Relaxed structures: amorphous Si61Ca20La19 oxide

A learned potential made each cell by melting and quenching, and DFT then relaxed it at 0 K.

A cell of the glass, with its volume free (Ca7La8O65Si23), relaxed in r2SCAN+rVV10:
103
Lattice="11.3445 0 0 0 11.3445 0 0 0 11.3445" pbc="T T T"
O 10.138 0.873 0.155
O 3.105 10.933 0.346
Ca 3.97 5.991 0.544
Si 9.351 6.571 0.717
Si 2.593 9.448 0.701
La 5.652 0.748 0.782
La 0.518 4.131 1.083
O 3.794 8.385 1.142
O 1.014 1.632 1.31
O 7.363 2.052 1.401
O 8.641 7.908 1.374
O 2.692 4.36 1.543
Si 10.841 1.093 1.598
O 10.062 5.574 1.706
O 6.192 8.108 1.657
O 3.952 2.052 2.02
Ca 10.82 9.099 1.972
O 1.654 9.61 2.009
O 5.174 4.56 2.087
O 9.962 2.349 2.186
Si 4.868 8.896 2.311
O 4.942 10.51 2.283
Si 3.88 3.644 2.363
Si 8.354 2.427 2.599
Si 7.533 7.946 2.637
O 10.768 11.207 2.624
La 2.417 0.316 2.971
O 8.243 3.882 3.26
O 7.699 6.535 3.356
O 0.457 4.239 3.455
O 7.594 9.216 3.576
O 8.084 1.28 3.783
O 4.614 8.363 3.78
O 10.624 7.932 3.889
O 3.678 3.784 4.029
La 9.878 5.547 4.132
O 0.924 1.637 4.224
La 6.344 4.75 4.205
Si 0.461 3.119 4.639
Ca 10.152 0.526 4.851
O 5.892 0.291 5.187
Si 7.187 1.269 5.196
O 10.324 3.105 5.283
Si 10.615 8.549 5.393
La 6.111 9.118 5.371
O 2.753 11.034 5.422
Si 3.103 4.09 5.507
O 5.696 6.519 5.525
O 6.721 2.779 5.583
O 1.554 3.719 5.738
O 0.841 9.042 5.741
O 9.713 9.823 5.715
O 8.323 5.367 5.999
O 3.198 5.673 5.999
O 8.32 0.87 6.295
O 10.116 7.223 6.288
Si 1.64 10.307 6.344
O 3.951 3.305 6.619
Si 4.532 6.462 6.567
O 0.533 0.106 6.845
Ca 8.731 3.12 6.83
O 7.642 7.991 6.839
La 4.317 1.042 6.924
Si 8.627 6.724 6.877
O 4.198 8.042 6.899
Ca 8.393 10.192 7.619
O 2.474 9.88 7.703
O 5.951 10.575 7.758
O 10.82 2.28 8.034
O 4.857 5.674 7.952
Si 0.678 1.159 8.088
O 2.145 1.832 8.172
O 0.204 4.818 8.184
Si 3.401 8.643 8.189
O 8.79 6.122 8.401
La 2.433 4.502 8.49
O 2.583 7.337 8.698
Si 10.971 3.607 9.033
O 9.301 0.105 9.084
O 0.131 7.92 9.095
O 6.895 4.473 9.237
O 4.387 9.212 9.328
Si 5.326 10.598 9.264
O 4.49 0.652 9.398
Si 5.429 5.215 9.43
O 0.531 0.358 9.529
O 8.791 8.576 9.486
O 9.43 3.873 9.565
Si 8.36 5.11 9.553
Si 1.459 7.394 9.916
O 4.253 4.266 10.019
Si 10.257 8.441 10.042
O 0.712 3.231 10.181
Si 10.382 11.317 10.191
O 5.573 6.506 10.358
O 6.321 10.426 10.524
Ca 2.372 1.336 10.555
O 1.682 5.978 10.643
Ca 6.896 8.242 10.702
O 1.851 8.66 10.848
O 10.641 9.824 10.852
O 8.332 5.888 10.993
O 10.529 7.352 11.272

A cell of the glass, with its volume free (Ca8La6O63Si23), relaxed in r2SCAN+rVV10:
100
Lattice="11.1304 0 0 0 11.1304 0 0 0 11.1304" pbc="T T T"
Si 8.57 5.31 0.067
Si 9.318 9.332 0.146
O 8.732 3.699 0.414
La 1.256 7.631 0.641
O 2.936 4.657 0.658
Si 2.834 10.898 0.98
O 10.421 8.679 1.122
O 7.979 9.768 1.057
O 9.824 1.543 1.206
O 8.151 6.192 1.319
O 2.149 1.185 1.409
O 0.195 3.788 1.424
Si 9.838 3.08 1.493
O 1.92 9.666 1.526
O 5.981 8.242 1.641
O 4.337 10.737 1.552
O 3.367 6.926 1.834
Ca 11.06 10.926 1.939
Ca 4.589 1.854 2.147
Si 2.869 5.416 2.091
Si 7.219 9.004 2.298
O 1.289 5.757 2.424
Si 8.61 6.515 2.832
O 9.529 3.747 2.931
Si 11.121 4.685 2.888
O 6.564 1.733 3.118
O 10.172 6.139 3.067
O 8.294 8.083 3.119
La 4.151 8.705 3.117
O 3.623 4.598 3.28
O 6.483 10.067 3.308
O 7.554 5.64 3.701
O 8.57 0.282 3.762
Si 6.95 0.4 3.949
O 11.111 0.541 4.017
O 0.654 4.164 4.254
Ca 7.907 3.326 4.421
Ca 1.594 1.977 4.49
O 3.956 2.354 4.484
O 5.242 7.028 4.529
O 1.721 8.368 4.478
O 2.691 11.012 4.563
Si 4.19 3.924 4.677
Si 9.739 0.683 4.824
O 5.764 4.386 4.797
Si 6.372 5.943 4.784
Ca 0.357 6.458 5.095
Si 2.347 9.602 5.288
O 9.496 2.156 5.424
O 6.377 0.468 5.451
O 3.914 9.178 5.682
O 9.519 5.45 5.781
O 9.571 10.698 6.002
O 3.543 4.438 6.07
O 7.067 6.328 6.183
La 4.345 0.479 6.477
O 1.679 2.6 6.746
O 1.583 10.026 6.694
O 1.314 5.204 7.004
Si 8.616 5.865 7.047
Ca 10.449 3.301 7.065
La 5.081 7.671 7.15
Si 2.444 3.94 7.192
O 0.631 7.631 7.257
O 7.805 4.468 7.618
Si 9.38 10.816 7.591
O 8.584 7.405 7.69
Si 0.77 9.185 7.79
Si 1.578 6.495 7.972
O 3.093 6.923 8.074
O 9.457 1.191 8.157
O 9.95 5.406 8.207
O 10.532 9.838 8.177
O 8.062 10.021 8.162
O 4.099 9.778 8.346
O 4.508 1.625 8.429
O 5.445 5.445 8.496
O 2.879 4.07 8.739
Si 7.97 8.464 8.73
Si 6.728 4.577 8.833
O 6.407 8.266 9.032
O 1.553 9.053 9.208
O 6.525 3.057 9.424
Si 10.807 5.145 9.511
O 1.032 6.154 9.499
O 0.045 3.585 9.58
Si 3.101 9.492 9.552
Si 5.356 1.881 9.765
O 7.486 5.41 10.047
Ca 3.925 5.887 10.014
O 8.792 8.317 10.134
O 6.306 0.639 10.266
La 8.531 1.375 10.268
O 2.89 10.885 10.452
La 2.122 2.757 10.586
O 3.587 8.321 10.567
O 9.886 10.701 10.708
O 10.09 5.777 10.837
Ca 5.697 9.571 10.845
O 4.451 2.4 11.012

A cell of the glass, with its volume free (Ca7La8O63Si22), relaxed in r2SCAN+rVV10:
100
Lattice="11.2807 0 0 0 11.2807 0 0 0 11.2807" pbc="T T T"
O 6.414 11.066 0.029
Si 7.174 1.228 0.307
O 10.654 2.278 0.251
Si 0.814 1.524 0.436
O 8.946 4.172 0.537
O 11.022 6.408 0.471
O 3.171 7.439 0.526
Si 0.899 5.476 1.006
O 4.917 9.261 1.047
O 8.436 0.81 1.181
O 6.309 2.366 1.176
Si 4.678 2.756 1.391
Si 10.045 3.355 1.406
O 6.455 5.729 1.367
Si 6.294 10.086 1.378
La 8.766 6.676 1.544
La 9.824 10.207 1.528
O 3.841 1.497 1.659
O 0.23 4.155 1.685
O 7.497 9.13 1.851
O 1.241 1.436 1.973
Si 2.946 7.255 2.158
O 1.749 6.102 2.268
Ca 3.616 10.801 2.39
O 4.714 3.975 2.452
Si 5.467 5.43 2.605
O 5.964 10.984 2.696
O 9.74 2.719 2.82
O 4.28 6.566 2.806
O 2.598 8.676 2.769
O 10.199 8.338 2.946
O 9.536 5.378 3.205
Ca 7.857 1.677 3.258
O 11.202 11.235 3.478
Si 1.169 1.06 3.56
O 8.861 10.981 3.795
O 6.192 5.422 4.035
O 2.438 0.21 4.113
La 0.256 4.632 4.109
O 8.159 7.504 4.33
La 7.11 9.579 4.349
O 0.976 2.342 4.506
Si 9.763 7.897 4.459
Si 10.28 10.864 4.849
Ca 2.25 9.183 4.891
O 4.847 8.902 4.957
La 8.22 5.204 5.168
O 7.962 2.733 5.251
O 10.564 6.771 5.269
O 2.43 6.859 5.295
Ca 4.802 6.596 5.437
O 9.668 9.315 5.38
O 9.839 0.863 5.796
O 0.446 10.507 5.786
Si 9.146 2.254 6.232
O 10.149 3.626 6.215
Si 4.85 9.591 6.449
O 1.124 4.799 6.478
O 6.176 10.549 6.568
La 2.103 1.022 6.669
Si 2.055 6.172 6.698
O 3.417 10.223 6.705
O 3.702 2.722 6.796
O 6.648 5.846 6.765
O 3.532 5.465 7.115
Si 0.107 3.851 7.388
O 5.19 8.244 7.379
O 8.652 1.994 7.746
O 0.588 2.382 7.716
Si 3.897 3.967 7.745
O 1.372 7.168 7.747
La 11.204 9.213 7.653
Si 6.556 5.264 8.245
La 7.338 0.255 8.411
O 5.415 4.077 8.351
O 9.523 7.728 8.598
O 10.847 4.633 8.66
O 1.465 10.903 8.714
Si 5.718 8.004 8.896
O 2.89 3.886 9.02
O 7.817 4.715 9.044
O 9.165 10.282 8.951
O 5.931 6.449 9.241
O 7.081 8.858 9.173
Si 8.74 8.785 9.522
Ca 9.389 3.192 9.592
Ca 0.028 6.634 9.554
O 4.537 8.592 9.808
O 0.554 8.88 10.029
O 7.41 1.933 10.172
Si 1.364 10.247 10.175
Si 2.745 3.651 10.579
O 1.928 2.282 10.842
Ca 6.673 4.262 10.933
O 1.918 4.94 11.138
O 9.009 8.591 11.095
O 2.765 10.024 11.06
O 4.252 3.526 11.241
Si 3.818 8.797 11.21
O 0.535 11.268 11.224

A cell of the glass, with its volume free (Ca8La6O63Si23), relaxed in r2SCAN+rVV10:
100
Lattice="11.2413 0 0 0 11.2413 0 0 0 11.2413" pbc="T T T"
O 5.219 9.724 0.429
Ca 5.88 1.9 0.648
O 0.744 6.696 0.633
O 2.838 9.045 0.842
Si 9.471 2.907 0.934
Si 6.777 10.193 0.855
Si 0.713 1.168 1.205
O 10.431 1.683 1.216
O 3.695 0.441 1.35
O 7.57 8.881 1.263
Ca 6.465 6.858 1.446
Si 3.917 10.051 1.411
O 7.986 2.589 1.529
O 4.101 3.039 1.573
O 8.714 6.4 1.574
O 10.06 4.209 1.716
Ca 0.788 8.762 1.833
O 6.575 0.068 1.967
O 0.747 11.02 1.956
O 1.68 2.156 2.148
Si 3.328 1.818 2.223
La 2.424 5.071 2.365
Si 9.184 5.288 2.636
O 4.683 5.788 2.804
O 4.413 9.677 2.943
Si 7.665 2.877 3.145
O 7.883 4.495 3.241
O 1.125 6.746 3.292
O 6.187 2.428 3.433
Ca 8.09 9.001 3.613
O 6.451 7.489 3.681
O 3.576 1.451 3.778
O 10.289 8.423 3.807
O 1.924 9.361 3.778
O 10.027 5.78 3.911
O 8.849 2.127 3.959
Ca 5.604 0.287 4.078
Si 5.154 6.655 4.091
Si 11.07 7.031 4.187
Si 3.432 9.092 4.151
La 1.272 0.437 4.271
O 3.882 7.594 4.548
O 2.572 4.213 4.576
O 7.674 11.05 4.703
O 10.268 0.017 4.859
Si 8.878 0.827 4.95
Ca 4.803 3.365 4.951
O 5.384 5.664 5.43
O 3.849 10.112 5.37
O 0.761 2.361 5.527
Si 1.868 3.509 5.844
O 0.112 7.203 5.789
O 6.355 2.452 6.341
O 8.098 8.751 6.35
La 10.422 9.315 6.281
O 1.389 10.533 6.38
O 8.898 1.498 6.486
O 3.179 2.738 6.574
Si 2.933 10.223 6.772
O 1.104 4.406 6.959
Si 5.197 6.13 6.999
O 5.682 7.695 7.095
Si 7.547 2.072 7.284
O 3.704 0.281 7.408
Ca 10.89 2.664 7.48
Si 7.07 8.459 7.515
O 3.011 8.815 7.545
O 3.776 5.773 7.599
La 1.536 6.641 7.585
Si 3.277 1.781 7.916
O 6.266 5.377 8.022
O 8.323 3.247 8.192
O 7.23 0.962 8.434
O 1.67 1.612 8.409
O 6.47 9.711 8.432
O 10.93 8.53 8.527
O 7.75 7.505 8.702
O 8.973 10.191 8.885
O 4.127 2.394 9.085
Si 7.492 10.795 9.125
Si 6.914 6.225 9.268
O 11.228 11.14 9.259
Si 10.447 9.736 9.515
Si 1.46 0.501 9.621
O 0.362 5.657 9.567
Si 7.982 3.671 9.741
La 3.895 8.815 9.709
O 2.592 10.656 9.738
Ca 4.35 4.439 9.768
O 8.177 5.321 9.82
O 2.508 7.046 9.804
O 6.541 3.384 10.328
O 5.817 6.563 10.384
O 9.279 3.12 10.579
Si 1.561 6.014 10.638
La 9.927 6.91 10.749
O 7.213 10.993 10.709
O 1.285 1.374 10.966
O 10.404 9.175 11.015
O 2.53 4.852 11.192

A cell of the glass, with its volume free (Ca7La8O65Si23), relaxed in r2SCAN+rVV10:
103
Lattice="11.2618 0 0 0 11.2618 0 0 0 11.2618" pbc="T T T"
Si 1.948 0.705 0.168
Si 4.847 8.854 0.326
Ca 9.733 3.211 0.521
O 4.158 5.03 0.811
O 0.097 5.101 0.758
O 8.283 1.061 0.871
O 11.083 10.085 0.99
O 4.221 7.589 1.136
Si 10.476 6.341 1.251
O 4.646 10.124 1.291
O 6.449 6.297 1.569
Si 4.807 6.201 1.715
O 1.851 0.428 1.752
O 8.99 5.896 1.764
O 8.257 9.842 1.791
O 6.308 3.449 1.927
Si 0.887 10.398 2.126
Si 7.907 0.104 2.195
La 4.195 2.557 2.223
O 6.336 0.39 2.443
O 11.047 7.347 2.356
O 1.757 9.071 2.547
Si 7.697 6.325 2.652
O 8.901 3.12 2.758
Si 5.016 10.745 2.775
Si 7.401 3.536 3.102
O 4.013 0.604 3.326
O 4.505 6.016 3.311
Si 0.976 7.881 3.362
O 0.071 10.863 3.437
O 8.689 0.367 3.548
O 2.781 4.011 3.547
O 1.931 6.575 3.522
O 7.388 5.084 3.681
O 7.886 7.521 3.672
O 5.339 9.524 3.783
Si 3.096 5.541 3.95
La 9.245 9.383 4.214
O 6.872 2.729 4.448
O 0.247 1.941 4.583
O 0.21 8.415 4.647
Si 0.334 0.368 4.855
Ca 9.252 1.957 4.85
Ca 1.057 3.815 5.243
Si 5.784 9.264 5.337
O 3.041 5.515 5.601
O 7.311 9.794 5.624
O 1.636 11.06 5.607
Ca 7.257 6.31 5.688
O 5.547 7.742 5.808
O 10.33 11.101 5.767
Si 6.542 2.826 6.059
O 5.175 2.083 6.433
O 4.891 10.219 6.365
O 9.232 5.391 6.471
O 2.325 7.979 6.467
O 6.495 4.338 6.645
O 0.621 5.945 6.556
O 7.82 2.034 6.75
Si 2.198 6.431 6.725
O 9.951 7.938 6.778
La 3.304 0.671 6.904
O 2.384 3.058 6.998
Si 10.339 6.408 7.031
La 0.489 9.443 7.034
O 11.029 3.326 7.173
Ca 4.333 4.21 7.562
Ca 4.296 8.272 7.668
La 6.778 11.108 7.655
Si 1.109 3.022 8.034
O 2.955 6.019 8.105
La 8.908 3.663 8.239
O 2.559 9.919 8.263
O 1.096 1.392 8.439
O 6.36 8.951 8.447
O 10.408 6.192 8.695
O 4.619 0.758 8.923
O 10.702 10.734 9.227
O 1.319 3.942 9.335
O 5.921 6.449 9.412
Si 11.139 0.997 9.493
O 9.986 2.103 9.519
O 4.651 3.368 9.642
O 8.325 7.712 9.561
Si 6.659 7.858 9.578
Si 2.466 9.331 9.767
O 7.603 0.101 9.852
Si 9.373 6.509 9.915
O 1.579 7.998 9.873
Si 4.538 1.83 10.108
O 4.013 8.922 10.187
O 7.625 2.827 10.276
O 8.679 5.124 10.291
La 2.094 5.726 10.408
O 2.136 10.562 10.731
Si 7.294 1.357 10.819
Ca 6.28 4.615 10.838
O 0.537 1.35 10.982
La 9.298 9.749 10.973
O 6.374 8.571 11.066
O 5.693 1.457 11.233
O 3.201 1.723 11.152
O 10.17 7.25 11.151

A cell of the glass, with its volume free (Ca8La6O63Si23), relaxed in r2SCAN+rVV10:
100
Lattice="11.1041 0 0 0 11.1041 0 0 0 11.1041" pbc="T T T"
Si 8.874 9.401 0.078
Si 9.978 5.208 0.328
O 9.024 10.972 0.288
O 2.35 8.433 0.514
Si 1.53 4.054 0.684
Si 1.537 1.114 1.035
Ca 7.119 4.105 1.016
O 0.844 2.59 1.1
O 4.638 9.761 1.104
O 3.141 1.165 1.218
O 9.389 3.999 1.213
O 10.127 6.515 1.375
O 8.495 8.698 1.49
O 7.418 6.303 1.584
O 1.801 5.002 1.913
Si 8.728 7.146 2.043
O 0.802 0.162 2.091
Ca 7.518 0.211 2.117
La 1.59 7.274 2.314
Si 3.786 1.198 2.719
Si 4.415 9.508 2.685
O 5.364 1.575 2.82
O 7.714 2.347 3.017
O 5.903 4.251 3.063
O 3.91 8.038 3.054
O 5.977 9.678 3.215
O 0.21 8.919 3.29
O 3.569 10.779 3.268
O 2.944 2.354 3.433
Si 0.205 10.515 3.414
O 9.642 10.922 3.39
Ca 9.799 3.205 3.629
La 6.073 6.673 3.609
O 8.757 7.15 3.642
Si 6.264 2.781 3.666
O 0.704 3.034 4.744
Si 2.302 3.053 4.735
O 1.333 6.764 4.691
O 7.446 10.999 4.714
Si 6.279 9.856 4.85
O 0.714 11.089 4.811
Si 9.052 0.035 4.891
O 2.893 4.552 4.921
Ca 10.31 7.743 5.134
O 6.005 2.677 5.282
O 6.62 8.403 5.386
O 9.44 1.459 5.47
O 8.992 4.113 5.497
O 6.828 5.721 5.494
Si 2.464 6.022 5.531
O 5.007 10.421 5.639
O 4.004 6.536 5.691
O 2.874 2.255 6.039
O 9.451 9.951 5.979
Si 8.205 5.296 6.23
La 0.601 1.465 6.64
La 5.089 4.522 6.654
O 9.216 6.432 6.812
Ca 4.787 8.326 6.879
O 1.797 5.781 7.073
La 4.386 0.853 7.176
La 8.319 2.451 7.304
O 7.537 4.642 7.621
O 2.68 8.279 7.569
Si 9.321 10.195 7.614
O 7.791 10.577 7.987
O 10.149 0.324 8.17
O 2.275 0.623 8.193
O 10.389 2.93 8.201
Si 2.103 6.975 8.199
O 9.783 8.731 8.168
O 6.177 1.866 8.287
Ca 10.696 5.069 8.329
O 5.521 6.574 8.371
O 5.441 9.798 8.443
O 4.122 3.617 8.565
Ca 7.816 6.778 8.763
O 0.599 7.126 8.924
O 0.926 9.685 9.126
Si 6.75 10.168 9.226
O 3.016 6.265 9.34
Si 10.976 8.533 9.282
Si 1.97 10.838 9.481
Si 4.589 6.515 9.686
Si 6.479 1.851 9.882
O 3.354 10.258 10.044
Si 4.244 3.763 10.145
O 9.193 5.644 10.086
O 7.649 9.037 10.069
O 7.903 2.517 10.172
O 6.481 0.269 10.318
Ca 10.035 1.725 10.261
O 4.72 7.891 10.51
O 1.185 0.644 10.615
O 4.993 5.191 10.592
O 10.206 8.598 10.683
O 5.335 2.663 10.75
O 0.367 4.746 10.822
O 2.819 3.651 10.891
Si 3.71 9.048 11.072
